Relaxed structures from a DFT study of perovskite LaAlO3; (110) film at -2% biaxial strain

They can include metastable forms, forms that only their symmetry keeps from distorting, and reference structures, such as a clean host or a free molecule. Many lattices were held, and may come from another functional. Learned potentials proposed many of the starting structures, and made any amorphous part.

A crystal, started in the perovskite structure (LaAlO3), loosely relaxed in PBEsol while clamped as a (110) film:
{"group": "C2/m", "cell": {"a": 7.519, "b": 7.408, "c": 5.238, "beta": 134.15}, "sites": [["Al", "2c", 0, 0, 0.5], ["Al", "2d", 0, 0.5, 0.5], ["La", "4g", 0, 0.25, 0], ["O", "4h", 0, 0.25, 0.5], ["O", "4i", 0.2252, 0, 0.0001], ["O", "4i", 0.2253, 0.5, 0.4504]]}

A crystal, started in the perovskite structure (LaAlO3), relaxed in PBEsol while clamped as a (110) film:
{"group": "C2/m", "cell": {"a": 7.538, "b": 7.408, "c": 5.238, "beta": 134.02}, "sites": [["Al", "4e", 0.25, 0.25, 0], ["La", "4i", 0.2491, 0, 0.4991], ["O", "4g", 0, 0.2726, 0], ["O", "4h", 0, 0.2724, 0.5], ["O", "4i", 0.2049, 0, 0.9552]]}

A crystal, started in the perovskite structure (LaAlO3), relaxed in r2SCAN+rVV10 while clamped as a (110) film:
{"group": "C2/m", "cell": {"a": 7.535, "b": 7.41, "c": 5.24, "beta": 134.06}, "sites": [["Al", "4e", 0.25, 0.25, 0], ["La", "4i", 0.2487, 0.5, 0.4987], ["O", "4g", 0, 0.2328, 0], ["O", "4h", 0, 0.2329, 0.5], ["O", "4i", 0.2153, 0.5, 0.9654]]}

A crystal, started in the perovskite structure (LaAlO3), relaxed in LDA while clamped as a (110) film:
{"group": "Imma", "cell": {"a": 5.195, "b": 7.347, "c": 5.377}, "sites": [["Al", "4a", 0, 0, 0], ["La", "4e", 0, 0.25, 0.4988], ["O", "4e", 0, 0.25, 0.0412], ["O", "8g", 0.25, 0.0204, 0.75]]}
